Relaxed surfaces of YNi4P2 (P42/mnm)

Miller indices refer to the conventional cell with roughly a = 7.1 Å, c = 3.6 Å. A slab's termination, or an adsorbate's site, needn't be the most stable one. Unless it was free, the lattice is the bulk crystal's, which may come from another functional.

A (211) slab (32 Ni, 16 P and 8 Y atoms), relaxed in RPBE:
56
Lattice="8.0354 0 0 -3.2816 9.6619 0 0 0 24.1089" pbc="T T F"
P 4.158 1.592 7.828
Ni 1.944 9.268 7.869
P 0.128 1.397 8.042
Ni 3.336 7.08 8.183
Ni 2.083 2.518 8.319
Y 4.718 4.329 8.365
Y -0.953 9.203 8.4
Ni -0.247 3.546 8.634
Ni 1.722 5.123 8.582
P 1.19 7.318 8.636
Ni -0.666 6.084 8.754
Ni 6.113 1.691 9.025
P 5.376 7.081 9.059
Ni 4.222 9.198 9.193
Ni 3.717 1.743 10.098
P 2.544 3.771 10.176
Ni 1.774 9.193 10.314
P 6.477 3.484 10.45
Ni 0.422 4.753 10.725
Y 3.086 6.534 10.843
Ni 0.164 7.318 10.835
Y 0.754 1.702 10.874
Ni 6.045 5.723 10.863
Ni -2.269 8.279 11.044
P -0.32 9.543 11.236
Ni 4.446 3.849 11.444
P 3.728 9.262 11.487
Ni 5.798 1.608 11.663
Ni 2.069 3.933 12.446
P 0.857 5.941 12.622
Ni 3.421 1.693 12.665
P 4.905 5.66 12.873
Ni -1.181 6.924 13.065
Y -0.922 3.839 13.235
Ni -1.46 9.48 13.246
Ni 4.422 7.885 13.274
Y 1.5 8.67 13.266
Ni 7.445 0.788 13.384
P 1.39 2.057 13.659
Ni 2.811 6.01 13.795
P 5.323 1.77 13.933
Ni 4.15 3.798 14.011
Ni 0.364 6.005 14.916
P -0.791 8.123 15.05
Ni 1.754 3.85 15.084
Ni -2.784 9.119 15.355
Ni 6.145 0.418 15.526
Ni 0.079 1.995 15.475
P 3.395 7.885 15.473
Y 3.149 1.212 15.744
Y 5.538 6 15.708
Ni 5.784 3.023 15.79
Ni 1.249 8.123 15.926
P -0.296 4.144 16.067
Ni 2.641 5.935 16.24
P 3.709 3.949 16.281

A (211) slab with H added as an adsorbate (1 H, 32 Ni, 16 P and 8 Y atoms), relaxed in RPBE with the first 28 atoms held:
57
Lattice="8.0354 0 0 -3.2816 9.6619 0 0 0 24.1089" pbc="T T F"
P 4.158 1.592 6.578
Ni 1.944 9.268 6.619
P 0.128 1.397 6.792
Ni 3.336 7.08 6.933
Ni 2.083 2.518 7.069
Y 4.718 4.329 7.115
Y -0.953 9.203 7.15
Ni 1.722 5.123 7.332
Ni -0.247 3.546 7.384
P 1.19 7.318 7.386
Ni -0.666 6.084 7.504
Ni 6.113 1.691 7.775
P 5.376 7.081 7.809
Ni 4.222 9.198 7.943
Ni 3.717 1.743 8.848
P 2.544 3.771 8.926
Ni 1.774 9.193 9.064
P 6.477 3.484 9.2
Ni 0.422 4.753 9.475
Y 0.754 1.702 9.624
Ni 6.045 5.723 9.613
Y 3.086 6.534 9.593
Ni 0.164 7.318 9.585
Ni -2.269 8.279 9.794
P -0.32 9.543 9.986
Ni 4.446 3.849 10.194
P 3.728 9.262 10.237
Ni 5.798 1.608 10.413
Ni 2.065 3.919 11.19
Ni 3.422 1.686 11.418
P 0.862 5.939 11.363
P 4.908 5.666 11.622
Ni -1.179 6.912 11.799
Y -0.919 3.83 11.986
Y 1.504 8.667 12.015
Ni -1.465 9.475 11.999
Ni 7.446 0.798 12.138
Ni 4.44 7.903 12.079
P 1.381 2.055 12.41
Ni 2.817 6.003 12.529
P 5.321 1.758 12.687
Ni 4.152 3.795 12.749
Ni 0.363 5.982 13.649
Ni 1.763 3.842 13.823
P -0.788 8.094 13.766
P 3.399 7.881 14.218
Ni -2.764 9.115 14.206
Ni 6.133 0.41 14.278
Ni 0.123 1.975 14.33
Y 3.114 1.183 14.508
Ni 5.783 3.018 14.523
Y 5.541 5.991 14.459
Ni 1.249 8.097 14.659
P -0.298 4.133 14.807
P 3.713 3.936 15.019
Ni 2.647 5.924 14.968
H 0.841 0.719 15.214

A (211) slab with H added as an adsorbate (1 H, 32 Ni, 16 P and 8 Y atoms), relaxed in RPBE with the first 28 atoms held:
57
Lattice="8.0354 0 0 -3.2816 9.6619 0 0 0 24.1089" pbc="T T F"
P 4.158 1.592 6.578
Ni 1.944 9.268 6.619
P 0.128 1.397 6.792
Ni 3.336 7.08 6.933
Ni 2.083 2.518 7.069
Y 4.718 4.329 7.115
Y -0.953 9.203 7.15
Ni 1.722 5.123 7.332
Ni -0.247 3.546 7.384
P 1.19 7.318 7.386
Ni -0.666 6.084 7.504
Ni 6.113 1.691 7.775
P 5.376 7.081 7.809
Ni 4.222 9.198 7.943
Ni 3.717 1.743 8.848
P 2.544 3.771 8.926
Ni 1.774 9.193 9.064
P 6.477 3.484 9.2
Ni 0.422 4.753 9.475
Y 0.754 1.702 9.624
Ni 6.045 5.723 9.613
Y 3.086 6.534 9.593
Ni 0.164 7.318 9.585
Ni -2.269 8.279 9.794
P -0.32 9.543 9.986
Ni 4.446 3.849 10.194
P 3.728 9.262 10.237
Ni 5.798 1.608 10.413
Ni 2.066 3.92 11.192
Ni 3.432 1.684 11.423
P 0.86 5.94 11.366
P 4.907 5.658 11.622
Ni -1.181 6.916 11.806
Y -0.921 3.834 11.984
Ni 4.432 7.891 12.043
Y 1.502 8.672 12.015
Ni -1.465 9.476 12.003
Ni 7.452 0.793 12.125
P 1.393 2.05 12.414
Ni 2.814 6.002 12.536
P 5.34 1.748 12.704
Ni 4.15 3.79 12.755
Ni 0.364 6.003 13.651
Ni 1.757 3.84 13.826
P -0.794 8.114 13.788
P 3.376 7.838 14.177
Ni -2.785 9.101 14.17
Ni 6.187 0.404 14.324
Ni 0.108 2.005 14.287
Y 3.162 1.195 14.497
Ni 5.784 3.038 14.536
Y 5.538 5.993 14.458
Ni 1.25 8.117 14.663
P -0.293 4.159 14.811
P 3.709 3.936 15.029
Ni 2.631 5.911 14.984
H 7.814 0.607 15.149

A (211) slab with H added as an adsorbate (1 H, 32 Ni, 16 P and 8 Y atoms), relaxed in RPBE with the first 28 atoms held:
57
Lattice="8.0354 0 0 -3.2816 9.6619 0 0 0 24.1089" pbc="T T F"
P 4.158 1.592 6.578
Ni 1.944 9.268 6.619
P 0.128 1.397 6.792
Ni 3.336 7.08 6.933
Ni 2.083 2.518 7.069
Y 4.718 4.329 7.115
Y -0.953 9.203 7.15
Ni 1.722 5.123 7.332
Ni -0.247 3.546 7.384
P 1.19 7.318 7.386
Ni -0.666 6.084 7.504
Ni 6.113 1.691 7.775
P 5.376 7.081 7.809
Ni 4.222 9.198 7.943
Ni 3.717 1.743 8.848
P 2.544 3.771 8.926
Ni 1.774 9.193 9.064
P 6.477 3.484 9.2
Ni 0.422 4.753 9.475
Y 0.754 1.702 9.624
Ni 6.045 5.723 9.613
Y 3.086 6.534 9.593
Ni 0.164 7.318 9.585
Ni -2.269 8.279 9.794
P -0.32 9.543 9.986
Ni 4.446 3.849 10.194
P 3.728 9.262 10.237
Ni 5.798 1.608 10.413
Ni 2.07 3.931 11.203
Ni 3.41 1.698 11.409
P 0.853 5.946 11.371
P 4.904 5.66 11.625
Ni -1.185 6.934 11.81
Y -0.924 3.843 11.992
Ni 4.415 7.885 12.023
Y 1.499 8.676 12.016
Ni -1.466 9.49 11.992
Ni 7.414 0.786 12.165
P 1.384 2.056 12.423
Ni 2.811 5.999 12.537
P 5.328 1.783 12.646
Ni 4.171 3.792 12.779
Ni 0.356 6.024 13.662
Ni 1.742 3.869 13.833
P -0.794 8.14 13.797
Ni -2.778 9.151 14.089
Ni 0.081 2.021 14.228
P 3.403 7.932 14.21
Ni 6.121 0.468 14.369
Y 3.199 1.254 14.511
Y 5.531 6.017 14.455
Ni 5.744 2.978 14.643
Ni 1.244 8.138 14.664
P -0.327 4.175 14.797
P 3.669 4.013 15.025
Ni 2.626 5.994 14.98
H 5.462 1.527 15.467

A (211) slab with H added as an adsorbate (1 H, 32 Ni, 16 P and 8 Y atoms), relaxed in RPBE with the first 28 atoms held:
57
Lattice="8.0354 0 0 -3.2816 9.6619 0 0 0 24.1089" pbc="T T F"
P 4.158 1.592 6.578
Ni 1.944 9.268 6.619
P 0.128 1.397 6.792
Ni 3.336 7.08 6.933
Ni 2.083 2.518 7.069
Y 4.718 4.329 7.115
Y -0.953 9.203 7.15
Ni 1.722 5.123 7.332
Ni -0.247 3.546 7.384
P 1.19 7.318 7.386
Ni -0.666 6.084 7.504
Ni 6.113 1.691 7.775
P 5.376 7.081 7.809
Ni 4.222 9.198 7.943
Ni 3.717 1.743 8.848
P 2.544 3.771 8.926
Ni 1.774 9.193 9.064
P 6.477 3.484 9.2
Ni 0.422 4.753 9.475
Y 0.754 1.702 9.624
Ni 6.045 5.723 9.613
Y 3.086 6.534 9.593
Ni 0.164 7.318 9.585
Ni -2.269 8.279 9.794
P -0.32 9.543 9.986
Ni 4.446 3.849 10.194
P 3.728 9.262 10.237
Ni 5.798 1.608 10.413
Ni 2.065 3.933 11.197
Ni 3.416 1.692 11.411
P 0.863 5.941 11.38
P 4.909 5.659 11.621
Ni -1.161 6.911 11.841
Y -0.918 3.845 11.993
Ni 4.427 7.875 12.02
Y 1.501 8.667 12.016
Ni -1.466 9.481 11.987
Ni 7.444 0.783 12.127
P 1.385 2.057 12.403
Ni 2.812 6.005 12.548
P 5.315 1.769 12.669
Ni 4.142 3.798 12.755
Ni 0.36 6.014 13.741
Ni 1.738 3.83 13.84
P -0.798 8.155 13.782
Ni -2.788 9.128 14.104
Ni 0.07 1.97 14.218
P 3.407 7.893 14.231
Ni 6.122 0.41 14.262
Y 3.139 1.218 14.493
Ni 5.755 3 14.532
Y 5.534 6.002 14.453
Ni 1.252 8.13 14.725
P -0.336 4.088 14.821
P 3.701 3.961 15.022
Ni 2.631 5.936 15.01
H 1.082 6.554 15.259

A (211) slab with O added as an adsorbate (32 Ni, 1 O, 16 P and 8 Y atoms), relaxed in RPBE with the first 28 atoms held:
57
Lattice="8.0354 0 0 -3.2816 9.6619 0 0 0 24.1089" pbc="T T F"
P 4.158 1.592 6.578
Ni 1.944 9.268 6.619
P 0.128 1.397 6.792
Ni 3.336 7.08 6.933
Ni 2.083 2.518 7.069
Y 4.718 4.329 7.115
Y -0.953 9.203 7.15
Ni 1.722 5.123 7.332
Ni -0.247 3.546 7.384
P 1.19 7.318 7.386
Ni -0.666 6.084 7.504
Ni 6.113 1.691 7.775
P 5.376 7.081 7.809
Ni 4.222 9.198 7.943
Ni 3.717 1.743 8.848
P 2.544 3.771 8.926
Ni 1.774 9.193 9.064
P 6.477 3.484 9.2
Ni 0.422 4.753 9.475
Y 0.754 1.702 9.624
Ni 6.045 5.723 9.613
Y 3.086 6.534 9.593
Ni 0.164 7.318 9.585
Ni -2.269 8.279 9.794
P -0.32 9.543 9.986
Ni 4.446 3.849 10.194
P 3.728 9.262 10.237
Ni 5.798 1.608 10.413
Ni 2.07 3.931 11.195
Ni 3.421 1.693 11.431
P 0.857 5.949 11.365
P 4.91 5.656 11.621
Ni -1.189 6.925 11.795
Y -0.918 3.855 11.987
Ni 4.417 7.877 12
Y 1.495 8.672 12.033
Ni -1.455 9.496 11.999
Ni 7.384 0.769 12.189
P 1.372 2.057 12.41
Ni 2.82 6 12.523
P 5.341 1.78 12.677
Ni 4.149 3.799 12.757
Ni 0.389 6.092 13.662
Ni 1.75 3.864 13.813
P -0.801 8.11 13.772
Ni -2.806 9.117 14.074
Ni 0.06 2.021 14.215
P 3.406 7.837 14.15
Ni 6.112 0.448 14.412
Ni 5.786 3.09 14.525
Y 5.563 6.012 14.475
Y 3.147 1.217 14.614
P -0.272 4.188 14.806
Ni 1.238 8.196 14.81
P 3.692 4.017 15.004
Ni 2.584 5.961 14.97
O 4.67 0.212 15.668

A (211) slab with O added as an adsorbate (32 Ni, 1 O, 16 P and 8 Y atoms), relaxed in RPBE with the first 28 atoms held:
57
Lattice="8.0354 0 0 -3.2816 9.6619 0 0 0 24.1089" pbc="T T F"
P 4.158 1.592 6.578
Ni 1.944 9.268 6.619
P 0.128 1.397 6.792
Ni 3.336 7.08 6.933
Ni 2.083 2.518 7.069
Y 4.718 4.329 7.115
Y -0.953 9.203 7.15
Ni 1.722 5.123 7.332
Ni -0.247 3.546 7.384
P 1.19 7.318 7.386
Ni -0.666 6.084 7.504
Ni 6.113 1.691 7.775
P 5.376 7.081 7.809
Ni 4.222 9.198 7.943
Ni 3.717 1.743 8.848
P 2.544 3.771 8.926
Ni 1.774 9.193 9.064
P 6.477 3.484 9.2
Ni 0.422 4.753 9.475
Y 0.754 1.702 9.624
Ni 6.045 5.723 9.613
Y 3.086 6.534 9.593
Ni 0.164 7.318 9.585
Ni -2.269 8.279 9.794
P -0.32 9.543 9.986
Ni 4.446 3.849 10.194
P 3.728 9.262 10.237
Ni 5.798 1.608 10.413
Ni 2.078 3.939 11.185
Ni 3.419 1.69 11.408
P 0.857 5.943 11.375
P 4.889 5.641 11.639
Ni -1.189 6.919 11.809
Y -0.926 3.843 11.978
Ni 4.422 7.888 12.013
Y 1.496 8.671 12.016
Ni -1.465 9.477 11.99
Ni 7.458 0.793 12.127
P 1.413 2.066 12.407
Ni 2.817 6.024 12.552
P 5.313 1.764 12.681
Ni 4.122 3.757 12.826
Ni 0.342 6.03 13.673
Ni 1.753 3.911 13.768
P -0.795 8.116 13.799
Ni -2.784 9.104 14.101
Ni 6.162 0.416 14.249
Ni 0.114 2.005 14.201
P 3.39 7.88 14.226
Y 5.527 6.004 14.443
Ni 5.85 3.05 14.486
Y 3.141 1.201 14.575
Ni 1.245 8.14 14.671
P -0.263 4.161 14.822
Ni 2.56 5.95 15.019
P 3.655 4.032 15.063
O 3.465 2.773 16.065

A (221) slab (80 Ni, 40 P and 20 Y atoms), relaxed in RPBE:
140
Lattice="10.204 0 0 0.1327 17.5966 0 0 0 25.691" pbc="T T F"
Y 10.207 17.53 7.748
P 1.266 6.547 7.89
P 6.42 15.372 7.9
Ni 8.592 15.15 8.546
P 0.194 2.639 8.617
Ni 3.396 6.3 8.603
Ni 2.126 8.521 8.59
Y 3.921 13.999 8.647
P 2.501 16.424 8.607
Ni 7.34 17.347 8.553
Ni 1.712 4.444 8.735
Y 9.036 5.097 8.66
P 5.287 11.563 8.746
Ni 6.833 13.289 8.746
Ni 4.843 16.814 8.729
Ni 8.164 2.151 8.782
Ni 6.045 5.883 8.837
P 7.621 7.505 8.761
Ni 9.88 7.963 8.756
Ni 3.088 11.025 8.824
Ni 0.94 14.747 8.772
Ni 0.6 10.502 9.147
Ni 9.475 12.813 9.13
Ni 5.667 1.698 9.151
P 6.581 3.74 9.248
Ni 4.349 4.007 9.169
P 1.5 12.569 9.221
Y 7.739 10.276 9.509
Y 2.645 1.507 9.575
P 3.895 8.063 9.847
P 8.945 16.804 10.031
Ni 6.075 7.844 10.427
Ni 4.799 10.057 10.412
Ni 1.003 16.635 10.443
Ni 9.822 1.245 10.453
P 2.768 4.152 10.748
P 10.136 9.075 10.73
P 7.907 12.944 10.735
P 4.977 0.271 10.751
Ni 7.299 0.776 10.838
Ni 0.484 3.646 10.796
Ni 4.378 5.941 10.842
Y 1.382 6.621 10.813
Ni 2.293 9.555 10.823
Ni 5.616 12.5 10.831
Ni 9.519 14.692 10.822
Y 6.502 15.411 10.828
Ni 3.507 16.16 10.777
Ni 8.603 7.318 10.851
Ni 8.139 3.204 11.098
Ni 6.909 5.398 11.15
Ni 3.1 12.012 11.131
Ni 1.831 14.184 11.08
P 9.172 5.212 11.58
P 4.085 14.056 11.57
Y 5.206 2.979 11.781
Y 0.147 11.766 11.756
P 1.221 0.692 11.996
P 6.378 9.499 11.992
Ni 3.479 0.516 12.489
Ni 2.223 2.712 12.466
Ni 8.625 9.333 12.452
Ni 7.365 11.535 12.478
Ni 3.063 5.142 12.836
Y 3.943 8.097 12.846
Ni 0.938 8.821 12.817
P 2.524 10.555 12.836
Ni 8.218 13.94 12.836
P 0.308 14.428 12.837
Ni 1.896 16.156 12.838
Y 9.111 16.895 12.846
Ni 5.989 0.038 12.853
P 7.577 1.766 12.854
Ni 9.871 2.253 12.855
P 5.361 5.639 12.855
Ni 6.948 7.372 12.874
Ni 4.822 11.051 12.855
Ni 0.52 4.658 13.213
Ni 9.464 6.86 13.239
Ni 5.662 13.481 13.225
Ni 4.406 15.677 13.202
P 1.508 6.695 13.699
P 6.664 15.502 13.695
Y 7.738 4.428 13.935
Y 2.679 13.214 13.91
P 3.801 2.138 14.121
P 8.917 10.982 14.111
Ni 0.976 10.795 14.541
Ni 6.054 2.009 14.611
Ni 4.785 4.181 14.56
Ni 9.95 12.99 14.593
Ni 9.486 8.876 14.84
Ni 3.507 10.252 14.849
Ni 4.378 0.033 14.914
Y 1.383 0.782 14.863
Ni 8.57 1.501 14.869
Ni 2.269 3.694 14.86
Ni 5.592 6.639 14.868
Y 6.504 9.572 14.878
P 5.117 12.042 14.943
Ni 7.401 12.548 14.895
Ni 0.586 15.417 14.853
P 2.908 15.923 14.94
P 10.182 3.25 14.956
P 7.953 7.119 14.961
Ni 8.267 14.948 15.238
Ni 7.015 17.155 15.248
Ni 3.086 6.137 15.279
Ni 1.81 8.349 15.265
P 9.277 16.986 15.66
P 3.99 8.13 15.844
Y 5.24 14.686 16.116
Y 0.146 5.917 16.182
P 1.304 12.453 16.443
P 6.385 3.625 16.47
Ni 7.285 5.691 16.544
Ni 3.537 12.186 16.522
Ni 2.218 14.495 16.54
Ni 8.614 3.381 16.561
Ni 6.945 1.447 16.919
Ni 1.052 2.904 16.945
P 2.598 4.63 16.945
Ni 4.797 5.169 16.867
Ni 8.209 8.231 16.935
P 0.264 8.689 16.93
Ni 1.84 10.311 16.854
Ni 9.925 14.042 16.909
Y 3.964 2.194 17.044
Y 9.053 11.096 17.031
Ni 6.173 11.749 16.956
Ni 3.175 16.976 16.962
Ni 9.498 1.044 17.145
Ni 5.76 7.672 17.101
Ni 4.489 9.893 17.088
P 7.691 13.555 17.074
Ni 0.677 16.443 17.138
P 5.517 17.366 17.084
P 1.465 0.821 17.791
P 6.619 9.646 17.802
Y 8.015 16.26 17.943

A (221) slab with H added as an adsorbate (1 H, 80 Ni, 40 P and 20 Y atoms), relaxed in RPBE with the first 77 atoms held:
141
Lattice="10.204 0 0 0.1327 17.5966 0 0 0 25.691" pbc="T T F"
Y 10.207 17.53 6.498
P 1.266 6.547 6.64
P 6.42 15.372 6.65
Ni 2.126 8.521 7.34
Ni 8.592 15.15 7.296
Ni 7.34 17.347 7.303
P 0.194 2.639 7.367
Y 9.036 5.097 7.41
Ni 3.396 6.3 7.353
Y 3.921 13.999 7.397
P 2.501 16.424 7.357
Ni 8.164 2.151 7.532
Ni 1.712 4.444 7.485
P 7.621 7.505 7.511
Ni 9.88 7.963 7.506
P 5.287 11.563 7.496
Ni 6.833 13.289 7.496
Ni 0.94 14.747 7.522
Ni 4.843 16.814 7.479
Ni 6.045 5.883 7.587
Ni 3.088 11.025 7.574
Ni 5.667 1.698 7.901
Ni 4.349 4.007 7.919
Ni 0.6 10.502 7.897
Ni 9.475 12.813 7.88
P 6.581 3.74 7.998
P 1.5 12.569 7.971
Y 2.645 1.507 8.325
Y 7.739 10.276 8.259
P 3.895 8.063 8.597
P 8.945 16.804 8.781
Ni 9.822 1.245 9.203
Ni 6.075 7.844 9.177
Ni 4.799 10.057 9.162
Ni 1.003 16.635 9.193
P 4.977 0.271 9.501
Ni 0.484 3.646 9.546
P 2.768 4.152 9.498
P 10.136 9.075 9.48
P 7.907 12.944 9.485
Ni 3.507 16.16 9.527
Ni 7.299 0.776 9.588
Ni 4.378 5.941 9.592
Y 1.382 6.621 9.563
Ni 8.603 7.318 9.601
Ni 2.293 9.555 9.573
Ni 5.616 12.5 9.581
Ni 9.519 14.692 9.572
Y 6.502 15.411 9.578
Ni 8.139 3.204 9.848
Ni 1.831 14.184 9.83
Ni 6.909 5.398 9.9
Ni 3.1 12.012 9.881
P 9.172 5.212 10.33
P 4.085 14.056 10.32
Y 5.206 2.979 10.531
Y 0.147 11.766 10.506
P 1.221 0.692 10.746
P 6.378 9.499 10.742
Ni 3.479 0.516 11.239
Ni 2.223 2.712 11.216
Ni 8.625 9.333 11.202
Ni 7.365 11.535 11.228
Ni 5.989 0.038 11.603
P 7.577 1.766 11.604
Ni 9.871 2.253 11.605
Ni 3.063 5.142 11.586
P 5.361 5.639 11.605
Ni 6.948 7.372 11.624
Y 3.943 8.097 11.596
Ni 0.938 8.821 11.567
P 2.524 10.555 11.586
Ni 4.822 11.051 11.605
Ni 8.218 13.94 11.586
P 0.308 14.428 11.587
Ni 1.896 16.156 11.588
Y 9.111 16.895 11.596
Ni 0.52 4.659 11.961
Ni 9.464 6.861 11.989
Ni 5.659 13.483 11.973
Ni 4.402 15.676 11.958
P 1.508 6.695 12.447
P 6.663 15.503 12.446
Y 7.736 4.428 12.684
Y 2.675 13.216 12.66
P 3.8 2.137 12.87
P 8.916 10.991 12.864
Ni 4.783 4.18 13.309
Ni 0.97 10.794 13.282
Ni 6.055 2.01 13.359
Ni 9.953 13.004 13.403
Y 1.379 0.782 13.616
Ni 8.571 1.493 13.616
Ni 2.269 3.693 13.607
Ni 5.591 6.638 13.617
Ni 9.483 8.876 13.59
Y 6.503 9.57 13.627
Ni 3.503 10.25 13.597
Ni 7.393 12.543 13.635
Ni 0.586 15.424 13.607
Ni 4.381 0.036 13.658
P 10.18 3.252 13.703
P 7.951 7.117 13.71
P 5.111 12.038 13.687
P 2.899 15.922 13.691
Ni 3.085 6.136 14.028
Ni 1.806 8.347 14.015
Ni 8.27 14.944 13.986
Ni 7.018 17.152 13.998
P 9.286 16.981 14.416
P 3.987 8.128 14.592
Y 0.144 5.917 14.93
Y 5.231 14.683 14.862
P 6.386 3.622 15.221
P 1.293 12.453 15.176
Ni 8.614 3.378 15.307
Ni 7.284 5.689 15.292
Ni 3.529 12.179 15.27
Ni 2.23 14.486 15.287
Ni 4.797 5.166 15.616
Ni 1.829 10.311 15.594
Ni 6.945 1.441 15.664
Ni 1.051 2.9 15.69
P 2.596 4.629 15.693
Ni 8.204 8.229 15.684
P 0.257 8.686 15.681
Ni 6.16 11.743 15.698
Ni 3.17 16.99 15.691
Y 3.966 2.195 15.794
Ni 4.483 9.89 15.835
Y 9.048 11.095 15.783
P 7.672 13.541 15.792
Ni 9.925 14.043 15.756
P 5.513 17.364 15.829
Ni 9.495 1.039 15.891
Ni 5.754 7.67 15.851
Ni 0.674 16.432 15.997
P 1.467 0.828 16.539
P 6.613 9.645 16.549
Y 8.014 16.233 16.688
H 10.166 15.205 16.906

A (221) slab with H added as an adsorbate (1 H, 80 Ni, 40 P and 20 Y atoms), relaxed in RPBE with the first 77 atoms held:
141
Lattice="10.204 0 0 0.1327 17.5966 0 0 0 25.691" pbc="T T F"
Y 10.207 17.53 6.498
P 1.266 6.547 6.64
P 6.42 15.372 6.65
Ni 2.126 8.521 7.34
Ni 8.592 15.15 7.296
Ni 7.34 17.347 7.303
P 0.194 2.639 7.367
Y 9.036 5.097 7.41
Ni 3.396 6.3 7.353
Y 3.921 13.999 7.397
P 2.501 16.424 7.357
Ni 8.164 2.151 7.532
Ni 1.712 4.444 7.485
P 7.621 7.505 7.511
Ni 9.88 7.963 7.506
P 5.287 11.563 7.496
Ni 6.833 13.289 7.496
Ni 0.94 14.747 7.522
Ni 4.843 16.814 7.479
Ni 6.045 5.883 7.587
Ni 3.088 11.025 7.574
Ni 5.667 1.698 7.901
Ni 4.349 4.007 7.919
Ni 0.6 10.502 7.897
Ni 9.475 12.813 7.88
P 6.581 3.74 7.998
P 1.5 12.569 7.971
Y 2.645 1.507 8.325
Y 7.739 10.276 8.259
P 3.895 8.063 8.597
P 8.945 16.804 8.781
Ni 9.822 1.245 9.203
Ni 6.075 7.844 9.177
Ni 4.799 10.057 9.162
Ni 1.003 16.635 9.193
P 4.977 0.271 9.501
Ni 0.484 3.646 9.546
P 2.768 4.152 9.498
P 10.136 9.075 9.48
P 7.907 12.944 9.485
Ni 3.507 16.16 9.527
Ni 7.299 0.776 9.588
Ni 4.378 5.941 9.592
Y 1.382 6.621 9.563
Ni 8.603 7.318 9.601
Ni 2.293 9.555 9.573
Ni 5.616 12.5 9.581
Ni 9.519 14.692 9.572
Y 6.502 15.411 9.578
Ni 8.139 3.204 9.848
Ni 1.831 14.184 9.83
Ni 6.909 5.398 9.9
Ni 3.1 12.012 9.881
P 9.172 5.212 10.33
P 4.085 14.056 10.32
Y 5.206 2.979 10.531
Y 0.147 11.766 10.506
P 1.221 0.692 10.746
P 6.378 9.499 10.742
Ni 3.479 0.516 11.239
Ni 2.223 2.712 11.216
Ni 8.625 9.333 11.202
Ni 7.365 11.535 11.228
Ni 5.989 0.038 11.603
P 7.577 1.766 11.604
Ni 9.871 2.253 11.605
Ni 3.063 5.142 11.586
P 5.361 5.639 11.605
Ni 6.948 7.372 11.624
Y 3.943 8.097 11.596
Ni 0.938 8.821 11.567
P 2.524 10.555 11.586
Ni 4.822 11.051 11.605
Ni 8.218 13.94 11.586
P 0.308 14.428 11.587
Ni 1.896 16.156 11.588
Y 9.111 16.895 11.596
Ni 0.52 4.658 11.962
Ni 9.464 6.86 11.989
Ni 5.66 13.483 11.977
Ni 4.396 15.675 11.962
P 1.508 6.693 12.447
P 6.66 15.501 12.449
Y 7.736 4.428 12.685
Y 2.679 13.22 12.661
P 3.802 2.137 12.87
P 8.914 10.985 12.862
Ni 4.785 4.181 13.309
Ni 0.971 10.794 13.286
Ni 6.055 2.01 13.36
Ni 9.948 12.996 13.368
Y 1.385 0.783 13.613
Ni 8.573 1.495 13.618
Ni 2.27 3.693 13.607
Ni 5.592 6.639 13.617
Ni 9.485 8.876 13.591
Y 6.502 9.569 13.627
Ni 3.504 10.248 13.596
Ni 7.396 12.545 13.64
Ni 0.577 15.424 13.598
Ni 4.379 0.032 13.66
P 10.181 3.251 13.703
P 7.952 7.118 13.71
P 5.115 12.037 13.692
P 2.896 15.91 13.713
Ni 3.087 6.137 14.027
Ni 1.804 8.344 14.013
Ni 8.271 14.942 13.988
Ni 7.016 17.152 13.997
P 9.279 16.98 14.415
P 3.986 8.131 14.593
Y 0.143 5.917 14.929
Y 5.231 14.682 14.87
P 1.298 12.416 15.14
P 6.388 3.624 15.221
Ni 8.616 3.377 15.309
Ni 7.284 5.691 15.293
Ni 3.53 12.181 15.269
Ni 2.191 14.486 15.342
Ni 4.798 5.168 15.616
Ni 1.843 10.292 15.6
Ni 6.947 1.442 15.667
Ni 1.05 2.911 15.691
P 2.597 4.633 15.692
Ni 8.204 8.228 15.685
P 0.257 8.681 15.684
Ni 6.169 11.752 15.706
Ni 9.928 14.03 15.723
Ni 3.182 17.008 15.708
Y 3.969 2.2 15.791
Ni 4.489 9.895 15.834
Y 9.047 11.092 15.781
P 7.687 13.556 15.818
P 5.517 17.367 15.833
Ni 9.503 1.038 15.89
Ni 5.753 7.672 15.852
Ni 0.674 16.458 15.96
P 1.472 0.845 16.544
P 6.616 9.647 16.549
H 0.911 14.9 16.547
Y 8.002 16.26 16.694
